Relaxed structures: GaAs/In0.125Ga0.875As on In0.0625Al0.9375As(001)

Each layer is strained to the substrate's lattice, and an alloy is one quasirandom cell.

A superlattice of the two layers (As48Ga44In4), relaxed in r2SCAN:
96
Lattice="8.0497 0 0 0 8.0497 0 0 0 34" pbc="T T T"
Ga 0.02 4.043 0.706
Ga 0.02 8.027 0.698
Ga 4.008 8.026 0.707
Ga 4.008 4.044 0.752
As 2.003 4.048 2.144
As 6.049 4.027 2.104
As 2.011 8.025 2.126
As 6.041 8.045 2.087
Ga 2.01 2.009 3.506
Ga 6.042 2.009 3.498
Ga 2.01 6.04 3.549
Ga 6.042 6.039 3.505
As 4.028 2.011 4.904
As 8.048 2.01 4.909
As 4.036 6.038 4.92
As 8.04 6.039 4.925
Ga 4.029 0.003 6.314
Ga 8.047 0.003 6.314
Ga 4.029 4.022 6.314
Ga 8.047 4.022 6.315
As 2.01 0.001 7.709
As 6.04 0.002 7.713
As 2.012 4.024 7.714
As 6.039 4.023 7.718
Ga 2.009 2.009 9.112
Ga 6.041 2.009 9.112
Ga 2.009 6.041 9.113
Ga 6.041 6.041 9.113
As 4.027 2.002 10.5
As 8.047 2.011 10.517
As 4.026 6.049 10.506
As 8.049 6.041 10.523
Ga 4.027 0.005 11.922
Ga 8.046 0.004 11.928
Ga 4.028 4.022 11.874
Ga 8.046 4.022 11.919
As 2.015 0.011 13.323
As 6.033 0.005 13.339
As 2.037 4.015 13.28
As 6.012 4.024 13.298
Ga 2.032 2.033 14.72
Ga 6.015 2.033 14.729
Ga 2.031 6.019 14.674
Ga 6.014 6.021 14.718
As 0.021 5.949 16.039
As 0.003 2.107 16.081
As 3.997 6.037 16.131
As 4.019 2.014 16.173
Ga 0.024 4.049 17.552
Ga 4.004 4.045 17.565
In 0.025 8.034 17.558
Ga 3.997 8.03 17.567
As 6.042 4.122 18.919
As 2.011 4.029 19.017
As 5.944 7.953 19.003
As 2.1 0.003 19.102
In 6.025 2.034 20.448
Ga 2.029 2.032 20.471
Ga 2.025 6.023 20.468
Ga 6.021 6.018 20.456
As 0.087 2.013 21.944
As 4.026 6.021 21.888
As 8.046 6.036 21.866
As 3.941 2.022 21.966
Ga 0.013 4.039 23.311
Ga 4.012 4.038 23.313
Ga 0.013 8.034 23.312
Ga 4.011 8.032 23.314
As 6.037 0 24.713
As 2.025 4.038 24.713
As 6.024 4.024 24.693
As 2.012 8.037 24.733
Ga 2.028 2.026 26.115
Ga 6.021 2.026 26.115
Ga 2.026 6.025 26.113
Ga 6.019 6.023 26.112
As 0.001 2.099 27.482
As 0.01 5.954 27.46
As 4.009 6.038 27.538
As 4.023 2.009 27.561
Ga 0.02 4.041 28.954
Ga 4.01 4.038 28.959
In 0.021 8.038 28.978
Ga 4.006 8.033 28.971
As 6.041 4.112 30.323
As 2.015 4.024 30.408
As 5.94 7.956 30.423
As 2.109 0.004 30.507
Ga 2.035 2.036 31.873
In 6.021 2.037 31.868
Ga 2.032 6.016 31.862
Ga 6.018 6.009 31.859
As 0.094 2.014 33.344
As 0.001 6.031 33.253
As 4.025 6.009 33.294
As 3.935 2.034 33.387
